Relaxed structures: Cmcm Gd3NbO7(100) on F-43m ScNiSb(110)

1 cell of Gd3NbO7(100) on 3 of ScNiSb(110), with [001] along [1-1-2]; the film is strained by −0.4% and −1.1% in the plane and +1.4% along its normal. The learned potential PET-MAD placed the film on the substrate, for up to three pairs of terminations. DFT then relaxed up to 6 Å on each side of the interface, with the rest of the substrate held and the rest of the film rigid, and the same atoms of each slab alone.

The interface (30 Gd, 10 Nb, 33 Ni, 70 O, 33 Sb and 33 Sc atoms), relaxed in r2SCAN+rVV10:
209
Lattice="4.2891 6.0657 0 -8.5783 6.0657 0 0 0 56" pbc="T T F"
Sb 0 3.015 6.9
Sb -4.289 9.081 6.9
Sb 0 9.081 6.9
Sc -4.288 6.031 7.103
Sc 0.001 6.031 7.103
Sc -4.288 12.096 7.103
Ni -2.145 4.454 7.202
Ni 2.144 4.454 7.202
Ni -2.145 10.52 7.202
Ni 0 1.508 9.197
Sc -2.142 3.027 9.152
Sb -6.434 6.076 9.182
Sb -2.145 6.076 9.182
Sb 2.144 6.076 9.182
Ni -4.289 7.574 9.197
Ni 0 7.574 9.197
Sc -6.431 9.093 9.152
Sc -2.142 9.093 9.152
Sc 0.002 0.001 11.317
Sb -4.29 3.034 11.315
Sb -0.001 3.034 11.315
Ni -2.145 4.547 11.317
Ni 2.144 4.547 11.317
Sc -4.287 6.067 11.317
Sc 0.002 6.067 11.317
Sb -4.29 9.1 11.315
Ni -2.145 10.612 11.317
Ni 0 1.516 13.443
Sc -2.145 3.033 13.443
Sc 2.145 3.033 13.443
Sb -6.434 6.066 13.443
Sb -2.145 6.066 13.443
Sb 2.145 6.066 13.443
Ni -4.289 7.582 13.443
Ni 0 7.582 13.443
Sc -2.145 9.099 13.443
Sc 0 0 15.588
Sb -4.289 3.033 15.588
Sb 0 3.033 15.588
Ni -6.434 4.549 15.588
Ni -2.145 4.549 15.588
Ni 2.145 4.549 15.588
Sc -4.289 6.066 15.588
Sc 0 6.066 15.588
Sb -4.289 9.099 15.588
Ni 0 1.516 17.732
Sc -2.145 3.033 17.732
Sc 2.145 3.033 17.732
Sb -6.434 6.066 17.732
Sb -2.145 6.066 17.732
Sb 2.145 6.066 17.732
Ni -4.289 7.582 17.732
Ni 0 7.582 17.732
Sc -2.145 9.099 17.732
Sc 0 0 19.877
Sb -4.289 3.033 19.877
Sb 0 3.033 19.877
Ni -6.434 4.549 19.877
Ni -2.145 4.549 19.877
Ni 2.145 4.549 19.877
Sc -4.289 6.066 19.877
Sc 0 6.066 19.877
Sb -4.289 9.099 19.877
Ni 0 1.516 22.021
Sc -2.145 3.033 22.021
Sc 2.145 3.033 22.021
Sb -6.434 6.066 22.021
Sb -2.145 6.066 22.021
Sb 2.145 6.066 22.021
Ni -4.289 7.582 22.021
Ni 0 7.582 22.021
Sc -2.145 9.099 22.021
Sb -0.012 3.026 24.142
Ni 2.142 4.554 24.146
Sb -0.01 9.104 24.142
Ni -6.428 4.552 24.173
Ni -2.147 4.569 24.154
Sc -4.289 6.066 24.168
Sc -0.007 6.073 24.18
Sb -4.278 9.089 24.16
Sc -4.276 12.111 24.156
Ni 0.007 1.445 26.237
Sc -6.447 9.072 26.234
Sc -2.201 3.102 26.257
Sb -2.176 6.113 26.336
Sb 2.163 6.098 26.292
Ni -4.295 7.548 26.279
Ni 0.013 7.604 26.283
Sc -2.108 9.121 26.33
Sb -6.4 6.06 26.36
Sb -0.162 3.014 28.242
Ni 2.116 4.43 28.24
Sb -4.323 9.087 28.346
Ni -2.164 4.7 28.423
Sc 0.051 6.008 28.378
Ni -2.104 10.535 28.418
Sb -4.146 3.077 28.529
Sc -4.267 12.003 28.476
Sc -4.33 6.123 28.775
O -1.092 5.83 29.991
O -7.349 5.885 30.265
Gd -1.904 7.864 30.364
Gd 1.451 2.199 30.512
O -4.063 7.005 30.81
O -5.5 9.514 31.321
O -0.037 2.82 31.938
O -0.532 7.665 32.038
O -2.883 9.298 31.962
Nb -6.906 5.215 32.102
Gd -0.381 5.218 32.092
O -6.274 7.106 32.319
Nb -4.608 8.221 32.279
Gd -2.537 2.177 32.43
O -2.383 4.385 32.431
O 1.685 6.021 32.364
O -5.472 4.718 33.227
O -3.878 11.732 33.321
O -3.592 7.435 33.804
Gd 0.852 2.029 33.923
Gd -1.535 8.471 33.871
O -5.578 9.043 33.898
Gd 2.595 5.221 34.15
Gd -3.372 5.174 34.157
O -1.313 1.643 34.445
O -3.694 2.748 34.469
O -1.198 6.268 34.524
O 0.503 4.167 34.55
Gd -4.63 8.264 35.811
O -2.02 4.137 35.933
Nb -0.368 5.24 35.92
O -4.595 5.889 35.928
O 1.302 6.323 35.929
O -6.877 7.492 35.94
O -2.414 9.033 35.927
O -4.698 10.66 35.933
Nb -2.493 2.192 35.973
Gd -6.796 5.231 36.289
O -1.285 1.644 37.396
O -3.712 2.759 37.394
O 0.571 4.299 37.47
O -1.275 6.166 37.463
Gd -3.442 5.107 37.681
Gd 2.731 5.354 37.681
Gd 0.877 2.117 37.949
Gd -1.589 8.347 37.948
O -5.6 4.64 38.234
O -7.983 5.821 38.242
O -3.711 7.233 38.346
O -5.566 9.293 38.34
Gd -0.353 5.232 39.45
Gd -2.5 2.199 39.709
O -0.243 2.845 39.704
O -2.524 4.506 39.7
Nb -6.796 5.214 39.7
O 1.818 5.959 39.7
O -6.3 7.167 39.708
O -0.461 7.625 39.703
Nb -4.655 8.253 39.668
O -2.983 9.35 39.713
O -5.574 4.676 41.162
O -8.001 5.791 41.16
O -3.718 7.332 41.236
O -5.564 9.199 41.229
Gd 0.847 2.074 41.447
Gd -1.558 8.387 41.447
Gd -3.412 5.15 41.715
Gd 2.7 5.314 41.714
O -1.311 1.607 42
O -3.694 2.789 42.008
O 0.578 4.2 42.112
O -1.277 6.26 42.106
Gd -4.642 8.265 43.216
Nb -0.366 5.22 43.434
Nb -2.507 2.182 43.466
O -2.01 4.134 43.474
Gd -6.789 5.232 43.475
O -4.532 5.878 43.47
O 1.306 6.317 43.479
O -6.813 7.539 43.466
O -2.472 8.992 43.466
O -4.75 10.657 43.469
O -1.238 1.752 44.875
O -3.775 2.669 44.905
O 0.533 4.252 44.937
O -1.279 6.188 44.97
Gd -3.454 5.008 45.209
Gd 2.807 5.447 45.272
Gd -1.602 8.362 45.439
Gd 0.887 2.119 45.491
O -7.857 5.902 45.51
O -5.621 4.62 45.665
O -3.784 7.187 45.815
O -5.642 9.355 46.044
Gd -0.376 5.159 46.807
O 1.558 6.15 46.848
O -2.459 4.432 47.014
O -3.008 9.32 47.002
Nb -4.677 8.139 47.114
Nb -6.817 5.243 47.158
Gd -2.676 2.227 47.268
O -0.12 2.86 47.356
O -6.374 7.187 47.391
O -0.724 7.671 47.515
O -4.127 11.603 48.118
O -5.772 4.638 48.633
Gd -1.995 8.666 48.828
Gd 0.021 1.461 48.919
O -4.06 7.975 48.888
O -1.918 1.806 49.243

The strained slab of Cmcm Gd3NbO7(100) alone (30 Gd, 10 Nb and 70 O atoms), relaxed in r2SCAN+rVV10:
110
Lattice="4.2891 6.0657 0 -8.5783 6.0657 0 0 0 33.6" pbc="T T F"
O -0.896 5.704 7.106
Gd -1.837 7.472 7.434
Gd 1.267 1.84 7.536
O -7.258 5.706 7.518
O -5.556 9.105 7.808
O -3.78 6.921 8.218
O -0.102 2.678 8.904
O -2.943 9.354 9.049
Gd -0.236 5.123 9.082
O -0.494 7.673 9.074
Nb -4.615 8.271 9.224
Nb -6.867 5.206 9.291
O 1.806 6.025 9.42
O -6.315 7.163 9.39
Gd -2.517 2.183 9.634
O -2.238 4.365 9.581
O -5.338 4.673 10.233
O -8.036 5.699 10.638
O -5.565 9.182 10.794
O -3.643 7.485 10.889
Gd -1.554 8.473 10.932
Gd 0.882 2.078 11.006
Gd -3.338 5.256 11.201
Gd 2.641 5.306 11.281
O -1.283 1.686 11.549
O -3.701 2.739 11.565
O 0.519 4.222 11.608
O -1.2 6.343 11.661
Gd -4.616 8.302 12.813
O -2.013 4.175 13.005
Nb -0.352 5.286 13.002
O -4.595 5.896 12.991
O 1.315 6.363 13.023
O -6.848 7.56 12.997
O -2.395 9.078 12.981
O -4.713 10.635 13.044
Nb -2.499 2.254 13.074
Gd -6.803 5.269 13.346
O -1.287 1.68 14.479
O -3.714 2.795 14.477
O -1.278 6.203 14.546
O 0.569 4.336 14.553
Gd -3.444 5.144 14.764
Gd 2.728 5.391 14.764
Gd 0.875 2.154 15.033
Gd -1.591 8.384 15.032
O -5.602 4.677 15.317
O -7.986 5.858 15.326
O -3.714 7.27 15.429
O -5.568 9.33 15.423
Gd -0.356 5.269 16.533
Gd -2.502 2.236 16.792
O -0.246 2.882 16.787
O -2.527 4.543 16.784
Nb -6.798 5.251 16.783
O 1.815 5.996 16.783
O -6.302 7.203 16.791
O -0.463 7.661 16.786
Nb -4.657 8.29 16.752
O -2.986 9.386 16.796
O -5.576 4.713 18.245
O -8.003 5.828 18.244
O -3.72 7.369 18.319
O -5.567 9.236 18.312
Gd 0.845 2.111 18.53
Gd -1.561 8.424 18.53
Gd -3.414 5.187 18.799
Gd 2.698 5.351 18.798
O -1.313 1.644 19.083
O -3.697 2.825 19.092
O 0.576 4.237 19.195
O -1.279 6.297 19.189
Gd -4.645 8.301 20.299
Nb -2.509 2.218 20.549
Nb -0.368 5.257 20.518
O -6.816 7.576 20.55
O -2.474 9.028 20.549
O -2.013 4.17 20.558
Gd -6.791 5.269 20.558
O -4.535 5.915 20.553
O 1.304 6.353 20.562
O -4.753 10.694 20.552
O -1.241 1.789 21.959
O -3.777 2.705 21.988
O 0.53 4.288 22.02
O -1.282 6.225 22.053
Gd -3.457 5.045 22.292
Gd 2.804 5.484 22.356
Gd -1.604 8.398 22.522
Gd 0.885 2.155 22.575
O -7.859 5.939 22.593
O -5.624 4.657 22.748
O -3.787 7.224 22.898
O -5.645 9.391 23.127
Gd -0.379 5.196 23.89
O 1.556 6.186 23.931
O -2.461 4.469 24.097
O -3.01 9.357 24.085
Nb -6.819 5.28 24.242
Nb -4.679 8.175 24.198
Gd -2.678 2.264 24.352
O -0.122 2.897 24.439
O -6.377 7.223 24.474
O -0.727 7.708 24.598
O -4.129 11.64 25.202
O -5.774 4.675 25.717
Gd -1.998 8.703 25.911
Gd 0.019 1.498 26.002
O -4.062 8.012 25.971
O -1.92 1.843 26.326

The interface (30 Gd, 10 Nb, 33 Ni, 70 O, 33 Sb and 33 Sc atoms), relaxed in r2SCAN+rVV10:
209
Lattice="4.2891 6.0657 0 -8.5783 6.0657 0 0 0 56" pbc="T T F"
Sb 0 3.015 7.107
Sb -4.289 9.081 7.107
Sb 0 9.081 7.107
Sc -4.288 6.031 7.31
Sc 0.001 6.031 7.31
Sc -4.288 12.096 7.31
Ni -2.145 4.454 7.41
Ni 2.144 4.454 7.41
Ni -2.145 10.52 7.41
Ni 0 1.508 9.404
Sc -2.142 3.027 9.36
Sb -6.434 6.076 9.389
Sb -2.145 6.076 9.389
Sb 2.144 6.076 9.389
Ni -4.289 7.574 9.404
Ni 0 7.574 9.404
Sc -6.431 9.093 9.36
Sc -2.142 9.093 9.36
Sc 0.002 0.001 11.524
Sb -4.29 3.034 11.523
Sb -0.001 3.034 11.523
Ni -2.145 4.547 11.525
Ni 2.144 4.547 11.525
Sc -4.287 6.067 11.524
Sc 0.002 6.067 11.524
Sb -4.29 9.1 11.523
Ni -2.145 10.612 11.525
Ni 0 1.516 13.651
Sc -2.145 3.033 13.651
Sc 2.145 3.033 13.651
Sb -6.434 6.066 13.651
Sb -2.145 6.066 13.651
Sb 2.145 6.066 13.651
Ni -4.289 7.582 13.651
Ni 0 7.582 13.651
Sc -2.145 9.099 13.651
Sc 0 0 15.795
Sb -4.289 3.033 15.795
Sb 0 3.033 15.795
Ni -6.434 4.549 15.795
Ni -2.145 4.549 15.795
Ni 2.145 4.549 15.795
Sc -4.289 6.066 15.795
Sc 0 6.066 15.795
Sb -4.289 9.099 15.795
Ni 0 1.516 17.94
Sc -2.145 3.033 17.94
Sc 2.145 3.033 17.94
Sb -6.434 6.066 17.94
Sb -2.145 6.066 17.94
Sb 2.145 6.066 17.94
Ni -4.289 7.582 17.94
Ni 0 7.582 17.94
Sc -2.145 9.099 17.94
Sc 0 0 20.084
Sb -4.289 3.033 20.084
Sb 0 3.033 20.084
Ni -6.434 4.549 20.084
Ni -2.145 4.549 20.084
Ni 2.145 4.549 20.084
Sc -4.289 6.066 20.084
Sc 0 6.066 20.084
Sb -4.289 9.099 20.084
Ni 0 1.516 22.229
Sc -2.145 3.033 22.229
Sc 2.145 3.033 22.229
Sb -6.434 6.066 22.229
Sb -2.145 6.066 22.229
Sb 2.145 6.066 22.229
Ni -4.289 7.582 22.229
Ni 0 7.582 22.229
Sc -2.145 9.099 22.229
Sb -4.287 3.036 24.347
Ni 2.155 4.543 24.334
Sb -0.007 3.034 24.366
Ni -6.434 4.55 24.382
Ni -2.143 4.553 24.365
Sc -8.539 6.063 24.39
Sc -4.316 6.053 24.384
Sc -0.006 6.06 24.368
Sb -4.279 9.082 24.357
Sb 2.204 6.134 26.441
Sc -6.448 9.006 26.425
Ni 0.022 1.496 26.514
Sc -2.148 3.039 26.493
Sb -2.205 6.098 26.526
Ni -4.299 7.524 26.467
Ni 0.001 7.571 26.454
Sc -2.093 9.097 26.497
Sb -6.437 6.031 26.659
Ni 2.086 4.477 28.238
Sc 0.037 6.025 28.441
Sb -4.261 9.166 28.438
Ni -2.127 4.6 28.568
Sb -4.171 2.96 28.674
Sb -0.09 3.053 28.671
Ni -6.31 4.484 28.685
Sc -4.247 6.122 29
Sc -7.852 6.297 29.741
O -2.453 10.549 30.569
Gd 2.211 3.772 30.69
Gd -2.053 8.148 30.802
O -6.621 7.47 30.912
O -3.914 6.781 30.988
O 3.832 5.496 31.174
O -3.376 3.507 32.14
O 1.076 4.877 32.159
O -1.071 6.684 32.175
Gd -1.259 4.279 32.316
Nb -5.277 7.241 32.328
O -4.857 9.193 32.264
Nb -3.371 10.616 32.279
O -1.041 2.121 32.499
Gd 1.176 7.357 32.533
O -6.097 5.57 32.822
O -2.283 9.075 32.892
Gd -4.466 4.349 33.849
O -4.123 6.714 33.822
O -6.459 7.989 33.854
Gd 2.318 4.216 34.042
O -4.127 11.214 33.982
Gd -1.974 7.2 34.23
Gd -0.066 1.403 34.294
O -2.246 4.821 34.465
O 0.119 8.274 34.528
O 1.965 6.418 34.557
O 0.202 3.806 34.724
Gd -5.337 7.339 35.818
O -5.328 4.984 35.949
O -3.052 8.152 35.923
O -1.594 2.404 36.015
Nb -1.092 4.325 36.021
O -0.628 6.257 36.028
O -7.55 6.71 36.093
Nb 1.035 7.371 36.067
O -5.436 9.646 36.061
Gd -3.272 10.469 36.275
O 0.073 3.787 37.547
O -2.302 4.906 37.541
O 1.958 6.422 37.474
O 0.098 8.339 37.472
Gd -0.201 1.4 37.759
Gd -2.026 7.302 37.759
Gd 2.233 4.226 38.027
Gd -4.463 4.474 38.026
O -2.305 9.492 38.312
O -4.213 11.345 38.32
O -4.12 6.847 38.423
O -6.681 7.908 38.418
Gd -1.114 4.348 39.528
Nb -5.396 7.397 39.746
O -1.076 2.059 39.778
O -3.406 3.652 39.781
O 1.173 5.04 39.782
O -5.873 5.455 39.791
O -1.153 6.637 39.778
Gd 1.03 7.383 39.787
O -4.92 9.309 39.786
Nb -3.245 10.428 39.778
O -2.331 9.455 41.24
O -4.191 11.372 41.238
O -4.216 6.82 41.314
O -6.591 7.939 41.307
Gd 2.263 4.269 41.525
Gd -4.49 4.432 41.525
Gd -0.174 1.442 41.792
Gd -2.056 7.259 41.793
O 1.984 6.459 42.078
O 0.076 8.312 42.086
O 0.169 3.814 42.189
O -2.392 4.876 42.184
Gd -5.403 7.381 43.294
Nb -1.107 4.364 43.512
O -5.365 5.092 43.544
O -7.695 6.685 43.547
Nb 1.044 7.395 43.544
O -3.116 8.073 43.548
O -5.443 9.67 43.544
O -1.584 2.422 43.557
O -0.631 6.276 43.552
Gd -3.26 10.415 43.553
O 0.078 3.884 45.028
O -2.368 4.942 45.037
O 0.196 8.482 44.952
O 1.855 6.423 45.126
Gd -0.188 1.216 45.342
Gd -2.152 7.365 45.35
O -4.452 6.998 45.422
Gd -4.547 4.58 45.475
O -4.266 11.178 45.51
Gd 2.217 4.158 45.726
O -2.284 9.53 45.786
O -6.847 8.002 46.347
Gd -1.171 4.49 46.904
Gd 0.98 7.682 46.903
O -5.786 5.527 47.033
O -0.82 6.628 46.962
O -1.156 2.224 47.196
Nb -4.978 7.463 47.245
O -4.815 9.37 47.327
Nb -3.259 10.587 47.286
O -3.546 3.724 47.582
O 0.867 4.243 47.71
O -8.325 6.061 47.939
O -3.488 6.567 47.891
Gd 0.786 2.148 48.316
Gd -4.808 4.943 48.836
O -2.349 9.913 48.805
O -5.892 7.223 48.941

The strained slab of Cmcm Gd3NbO7(100) alone (30 Gd, 10 Nb and 70 O atoms), relaxed in r2SCAN+rVV10:
110
Lattice="4.2891 6.0657 0 -8.5783 6.0657 0 0 0 32" pbc="T T F"
O -3.27 10.015 6.763
Gd 2.878 4.137 6.858
O -6.199 8.111 6.921
Gd -1.628 8.47 7.318
O -3.544 7.224 7.509
O -3.935 3.149 7.998
O 3.901 5.929 8.004
O 1.301 4.91 8.185
O -5.85 5.596 8.386
Nb -5.148 7.446 8.352
O -0.951 6.672 8.477
Nb -3.289 10.855 8.514
O -4.816 9.419 8.687
O -1.153 2.356 8.804
Gd 1.267 7.32 8.805
Gd -0.787 4.421 8.852
O -2.149 9.26 9.293
Gd -4.463 4.397 9.951
O -6.457 7.955 9.983
O -4.178 6.705 10.088
Gd 2.46 4.202 10.304
Gd 0.006 1.334 10.409
Gd -2.054 7.259 10.437
O -3.87 11.163 10.368
O -2.226 4.815 10.665
O 0.239 8.331 10.73
O 0.252 3.924 10.841
O 2.043 6.388 10.787
Gd -5.317 7.323 11.985
O -5.285 4.955 12.1
O -1.534 2.44 12.192
Nb -1.072 4.349 12.241
O -0.605 6.295 12.196
O -3.033 8.166 12.165
O -7.526 6.775 12.284
Nb 1.069 7.408 12.256
O -5.397 9.628 12.281
Gd -3.213 10.476 12.489
O 0.116 3.812 13.745
O -2.259 4.93 13.738
O 2.001 6.447 13.671
O 0.141 8.363 13.669
Gd -0.158 1.424 13.956
Gd -1.984 7.326 13.956
Gd 2.276 4.251 14.224
Gd -4.42 4.499 14.223
O -2.262 9.516 14.509
O -4.171 11.37 14.517
O -4.078 6.871 14.621
O -6.638 7.933 14.615
Gd -1.071 4.372 15.725
Nb -5.353 7.421 15.943
O -1.033 2.083 15.975
O -3.363 3.676 15.978
O 1.216 5.064 15.979
O -5.83 5.48 15.988
O -1.111 6.661 15.975
Gd 1.072 7.407 15.984
O -4.878 9.334 15.983
Nb -3.203 10.453 15.975
O -2.288 9.479 17.437
O -4.148 11.396 17.435
O -4.173 6.844 17.511
O -6.549 7.963 17.504
Gd 2.306 4.293 17.722
Gd -4.448 4.457 17.722
Gd -0.131 1.466 17.989
Gd -2.014 7.284 17.991
O 2.027 6.484 18.275
O 0.119 8.337 18.284
O 0.212 3.838 18.387
O -2.349 4.9 18.381
Gd -5.361 7.405 19.491
Nb -1.064 4.388 19.709
O -5.322 5.116 19.741
O -0.588 6.301 19.749
O -7.652 6.709 19.744
Nb 1.087 7.42 19.741
O -3.073 8.097 19.745
O -5.4 9.694 19.741
O -1.541 2.447 19.754
Gd -3.217 10.44 19.75
O 0.239 8.506 21.149
O 0.121 3.908 21.225
O -2.325 4.966 21.234
O 1.898 6.447 21.323
Gd -0.145 1.24 21.539
Gd -2.109 7.39 21.547
O -4.409 7.022 21.619
Gd -4.505 4.604 21.672
O -4.224 11.202 21.707
Gd 2.26 4.182 21.923
O -2.241 9.554 21.983
O -6.804 8.027 22.544
Gd -1.129 4.515 23.102
Gd 1.022 7.707 23.1
O -5.743 5.552 23.23
O -0.778 6.653 23.16
O -1.113 2.248 23.393
Nb -4.935 7.487 23.442
O -4.772 9.395 23.524
Nb -3.217 10.611 23.483
O -3.503 3.748 23.779
O 0.909 4.268 23.907
O -8.283 6.085 24.137
O -3.445 6.592 24.088
Gd 0.828 2.172 24.513
Gd -4.765 4.968 25.033
O -2.307 9.937 25.002
O -5.849 7.247 25.139

The interface (30 Gd, 10 Nb, 33 Ni, 70 O, 33 Sb and 33 Sc atoms), relaxed in r2SCAN+rVV10:
209
Lattice="4.2891 6.0657 0 -8.5783 6.0657 0 0 0 56" pbc="T T F"
Sb 0 3.015 7.041
Sb -4.289 9.081 7.041
Sb 0 9.081 7.041
Sc -4.288 6.031 7.243
Sc 0.001 6.031 7.243
Sc -4.288 12.096 7.243
Ni -2.145 4.454 7.343
Ni 2.144 4.454 7.343
Ni -2.145 10.52 7.343
Ni 0 1.508 9.338
Sc -2.142 3.027 9.293
Sb -6.434 6.076 9.323
Sb -2.145 6.076 9.323
Sb 2.144 6.076 9.323
Ni -4.289 7.574 9.338
Ni 0 7.574 9.338
Sc -6.431 9.093 9.293
Sc -2.142 9.093 9.293
Sc 0.002 0.001 11.458
Sb -4.29 3.034 11.456
Sb -0.001 3.034 11.456
Ni -2.145 4.547 11.458
Ni 2.144 4.547 11.458
Sc -4.287 6.067 11.458
Sc 0.002 6.067 11.458
Sb -4.29 9.1 11.456
Ni -2.145 10.612 11.458
Ni 0 1.516 13.584
Sc -2.145 3.033 13.584
Sc 2.145 3.033 13.584
Sb -6.434 6.066 13.584
Sb -2.145 6.066 13.584
Sb 2.145 6.066 13.584
Ni -4.289 7.582 13.584
Ni 0 7.582 13.584
Sc -2.145 9.099 13.584
Sc 0 0 15.729
Sb -4.289 3.033 15.729
Sb 0 3.033 15.729
Ni -6.434 4.549 15.729
Ni -2.145 4.549 15.729
Ni 2.145 4.549 15.729
Sc -4.289 6.066 15.729
Sc 0 6.066 15.729
Sb -4.289 9.099 15.729
Ni 0 1.516 17.873
Sc -2.145 3.033 17.873
Sc 2.145 3.033 17.873
Sb -6.434 6.066 17.873
Sb -2.145 6.066 17.873
Sb 2.145 6.066 17.873
Ni -4.289 7.582 17.873
Ni 0 7.582 17.873
Sc -2.145 9.099 17.873
Sc 0 0 20.018
Sb -4.289 3.033 20.018
Sb 0 3.033 20.018
Ni -6.434 4.549 20.018
Ni -2.145 4.549 20.018
Ni 2.145 4.549 20.018
Sc -4.289 6.066 20.018
Sc 0 6.066 20.018
Sb -4.289 9.099 20.018
Ni 0 1.516 22.162
Sc -2.145 3.033 22.162
Sc 2.145 3.033 22.162
Sb -6.434 6.066 22.162
Sb -2.145 6.066 22.162
Sb 2.145 6.066 22.162
Ni -4.289 7.582 22.162
Ni 0 7.582 22.162
Sc -2.145 9.099 22.162
Sb 0.008 3.029 24.287
Ni -6.439 4.566 24.296
Ni -2.14 4.551 24.285
Ni 2.143 4.555 24.317
Sc -4.299 6.054 24.319
Sc 0.026 6.051 24.318
Sc 4.273 6.062 24.326
Sb -4.31 9.098 24.274
Sb -0.002 9.091 24.279
Sc -2.183 9.11 26.344
Ni -0.007 1.52 26.396
Sc -2.151 3.005 26.384
Sb -2.102 6.084 26.441
Ni -4.286 7.546 26.388
Ni 0.009 7.527 26.402
Sc 2.153 3.063 26.474
Sb -6.515 6.126 26.491
Sb 2.188 6.066 26.559
Sb -0.159 9.205 28.34
Ni -2.177 4.444 28.388
Sb -0.056 2.995 28.505
Sc -4.269 6.082 28.465
Sb -4.141 9.101 28.506
Ni 2.183 4.498 28.593
Ni -6.452 4.708 28.588
Sc 0.038 5.983 28.796
Sc -4.312 12.043 29.627
O 2.807 4.873 30.642
O 0.612 6.355 30.683
Gd -6.23 8.501 30.658
Gd -3.08 2.486 30.819
O 0.429 1.177 31.212
O -1.296 3.619 31.518
Nb 1.658 5.439 32.237
O -4.939 7.821 32.258
O -0.205 9.156 32.297
O 1.266 3.474 32.37
O 2.27 7.314 32.471
Nb -0.406 2.391 32.555
O -2.543 10.674 32.648
Gd -4.776 5.436 32.746
O -2.716 6.227 32.656
Gd -2.592 8.448 32.715
O 0.351 5.942 33.538
O 2.939 4.945 33.621
O 0.581 1.568 34.12
Gd -5.939 8.68 34.148
O -1.4 3.175 34.154
Gd 0.786 8.23 34.179
Gd -1.671 5.431 34.379
Gd -3.549 11.442 34.403
O -1.386 7.921 34.722
O -3.783 8.983 34.724
O -3.892 4.381 34.781
O -5.57 6.442 34.762
Gd -0.425 2.385 36.086
O 1.798 3.145 36.202
O -0.485 4.771 36.203
Nb -4.718 5.432 36.204
O 3.901 6.089 36.222
O -3.063 6.507 36.186
O 1.619 7.685 36.204
Nb -2.569 8.466 36.234
O -2.11 10.402 36.19
Gd 1.712 5.414 36.526
O -3.803 4.483 37.724
O -5.649 6.35 37.731
O -1.366 7.89 37.655
O -3.793 9.005 37.657
Gd -1.636 5.542 37.943
Gd -3.52 11.361 37.942
Gd 0.8 8.368 38.21
Gd -5.955 8.532 38.211
O 2.905 4.827 38.504
O 0.522 6.009 38.495
O 0.488 1.356 38.601
O -1.367 3.416 38.607
Gd -4.725 5.417 39.711
Nb -0.423 2.396 39.93
O 1.222 3.482 39.969
Nb 1.718 5.434 39.961
O -2.554 6.143 39.962
O 2.194 7.365 39.974
O -4.835 7.804 39.965
Gd -2.578 8.45 39.97
O -0.328 9.09 39.964
O -2.607 10.756 39.961
O 2.923 4.857 41.422
O 0.496 5.972 41.423
O 0.486 1.45 41.49
O -1.36 3.317 41.497
Gd 0.77 8.328 41.708
Gd -5.925 8.575 41.709
Gd -1.666 5.499 41.977
Gd -3.489 11.401 41.976
O -1.384 7.86 42.27
O -3.767 9.042 42.261
O -3.801 4.388 42.367
O -5.656 6.449 42.373
Gd -0.436 2.384 43.477
O 1.735 3.11 43.728
O -0.546 4.771 43.731
Nb -4.712 5.429 43.696
Gd 1.711 5.417 43.736
O 3.961 6.057 43.73
O -3.067 6.515 43.736
O 1.683 7.723 43.727
Nb -2.571 8.467 43.727
O -2.095 10.398 43.74
O -3.855 4.426 45.227
O -5.595 6.408 45.231
O -1.327 8.009 45.181
O -3.831 8.887 45.18
Gd -1.559 5.461 45.553
Gd -3.592 11.439 45.55
Gd 0.894 8.333 45.705
Gd -6.052 8.566 45.704
O 2.861 4.8 45.901
O 0.565 6.033 45.901
O 0.502 1.423 46.061
O -1.368 3.341 46.057
Gd -4.724 5.419 47.057
Gd -2.58 8.448 47.053
O -2.697 6.274 47.232
O -2.455 10.622 47.23
O 1.18 3.52 47.406
O 2.236 7.321 47.405
Nb 1.719 5.419 47.506
Nb -0.433 2.385 47.61
O -4.917 7.851 47.709
O -0.241 9.038 47.709
O 2.949 4.772 48.792
O 0.491 6.052 48.806
O 0.645 1.541 48.937
O -1.51 3.219 48.944
Gd 1.006 8.117 49.06
Gd -6.165 8.779 49.058
